Relaxed surfaces of WFeP2 (P63/mmc)

Miller indices refer to the conventional cell with roughly a = 3.2 Å, c = 11.8 Å. A slab's termination, or an adsorbate's site, needn't be the most stable one. Unless it was free, the lattice is the bulk crystal's, which may come from another functional.

A (0001) slab (4 Fe, 8 P and 4 W atoms, net moment 3.6 μB), relaxed in RPBE with the first 6 atoms held:
16
Lattice="3.2717 0 0 0 5.6668 0 0 0 26.5713" pbc="T T F"
P 0 1.889 11.925
P 1.636 4.722 11.925
Fe 0 0 13.286
Fe 1.636 2.833 13.286
P 1.636 0.944 14.646
P 0 3.778 14.646
Fe 0 0.023 7.529
P 0 1.908 8.727
P 1.636 4.674 8.677
W 1.636 2.822 10.32
W 0 0.007 10.367
W 1.636 2.827 16.205
W 0 0.011 16.252
P 1.636 0.926 17.844
P 0 3.826 17.894
Fe 1.636 2.81 19.042

A (0001) slab with C added as an adsorbate (1 C, 8 Fe, 16 P and 8 W atoms, net moment 3.4 μB), relaxed in RPBE with the first 22 atoms held:
33
Lattice="3.2717 5.6668 0 -3.2717 5.6668 0 0 0 26.5713" pbc="T T F"
Fe 0 0.023 6.279
Fe 0 5.69 6.279
P -1.636 4.674 7.427
P 1.636 4.674 7.427
P 0 1.908 7.477
P 0 7.574 7.477
W 0 0.007 9.117
W 0 5.674 9.117
W -1.636 8.489 9.07
W 1.636 8.489 9.07
P 0 1.889 10.675
P -1.636 4.722 10.675
P 1.636 4.722 10.675
P 0 7.556 10.675
Fe 0 0 12.036
Fe -1.636 2.833 12.036
Fe 1.636 2.833 12.036
Fe 0 5.667 12.036
P 0 3.778 13.396
P -1.636 6.611 13.396
P 1.636 6.611 13.396
P 0 9.445 13.396
W 0 0.025 15.008
W 0 5.697 15.018
W -1.633 8.478 14.957
W 1.633 8.478 14.957
P 0 3.829 16.603
P -1.642 6.601 16.597
P 1.642 6.601 16.597
P 0 9.464 16.616
Fe -1.648 8.443 17.767
Fe 1.648 8.443 17.767
C 0 8.316 18.322

A (0001) slab with O added as an adsorbate (8 Fe, 1 O, 16 P and 8 W atoms, net moment 6.9 μB), relaxed in RPBE with the first 22 atoms held:
33
Lattice="3.2717 5.6668 0 -3.2717 5.6668 0 0 0 26.5713" pbc="T T F"
Fe 0 0.023 6.279
Fe 0 5.69 6.279
P -1.636 4.674 7.427
P 1.636 4.674 7.427
P 0 1.908 7.477
P 0 7.574 7.477
W 0 0.007 9.117
W 0 5.674 9.117
W -1.636 8.489 9.07
W 1.636 8.489 9.07
P 0 1.889 10.675
P -1.636 4.722 10.675
P 1.636 4.722 10.675
P 0 7.556 10.675
Fe 0 0 12.036
Fe -1.636 2.833 12.036
Fe 1.636 2.833 12.036
Fe 0 5.667 12.036
P 0 3.778 13.396
P -1.636 6.611 13.396
P 1.636 6.611 13.396
P 0 9.445 13.396
W 0 5.739 14.991
W -1.589 8.471 14.965
W 1.589 8.471 14.965
W 0 11.328 15.012
P 0 3.832 16.421
P -1.649 6.59 16.608
P 1.649 6.59 16.608
P 0 9.444 16.723
Fe -1.318 2.798 17.893
Fe 1.318 2.798 17.893
O 0 2.671 19.131

A (0001) slab with O added as an adsorbate (8 Fe, 1 O, 16 P and 8 W atoms, net moment 3.8 μB), relaxed in RPBE with the first 22 atoms held:
33
Lattice="3.2717 5.6668 0 -3.2717 5.6668 0 0 0 26.5713" pbc="T T F"
Fe 0 0.023 6.279
Fe 0 5.69 6.279
P -1.636 4.674 7.427
P 1.636 4.674 7.427
P 0 1.908 7.477
P 0 7.574 7.477
W 0 0.007 9.117
W 0 5.674 9.117
W -1.636 8.489 9.07
W 1.636 8.489 9.07
P 0 1.889 10.675
P -1.636 4.722 10.675
P 1.636 4.722 10.675
P 0 7.556 10.675
Fe 0 0 12.036
Fe -1.636 2.833 12.036
Fe 1.636 2.833 12.036
Fe 0 5.667 12.036
P 0 3.778 13.396
P -1.636 6.611 13.396
P 1.636 6.611 13.396
P 0 9.445 13.396
W -1.636 8.496 14.933
W -0.012 0.025 15.014
W 0.012 5.691 15.014
W 1.636 8.478 14.971
P 0.055 3.805 16.617
P 1.636 6.584 16.622
P -1.636 6.665 16.57
P -0.055 9.471 16.617
Fe -1.636 8.476 17.815
Fe 1.636 8.49 17.76
O -1.637 8.468 19.409

A (0001) slab (8 Fe, 16 P and 8 W atoms, net moment 7.1 μB), relaxed in RPBE with the first 22 atoms held:
32
Lattice="3.2717 5.6668 0 -3.2717 5.6668 0 0 0 26.5713" pbc="T T F"
Fe 0 0.023 6.279
Fe 0 5.69 6.279
P -1.636 4.674 7.427
P 1.636 4.674 7.427
P 0 1.908 7.477
P 0 7.574 7.477
W 0 0.007 9.117
W 0 5.674 9.117
W -1.636 8.489 9.07
W 1.636 8.489 9.07
P 0 1.889 10.675
P -1.636 4.722 10.675
P 1.636 4.722 10.675
P 0 7.556 10.675
Fe 0 0 12.036
Fe -1.636 2.833 12.036
Fe 1.636 2.833 12.036
Fe 0 5.667 12.036
P 0 3.778 13.396
P -1.636 6.611 13.396
P 1.636 6.611 13.396
P 0 9.445 13.396
W 0 0.011 15.002
W 0 5.677 15.002
W -1.636 8.494 14.955
W 1.636 8.494 14.955
P 0 3.828 16.65
P -1.636 6.593 16.596
P 1.636 6.593 16.596
P 0 9.497 16.647
Fe -1.633 8.477 17.791
Fe 1.633 8.477 17.791
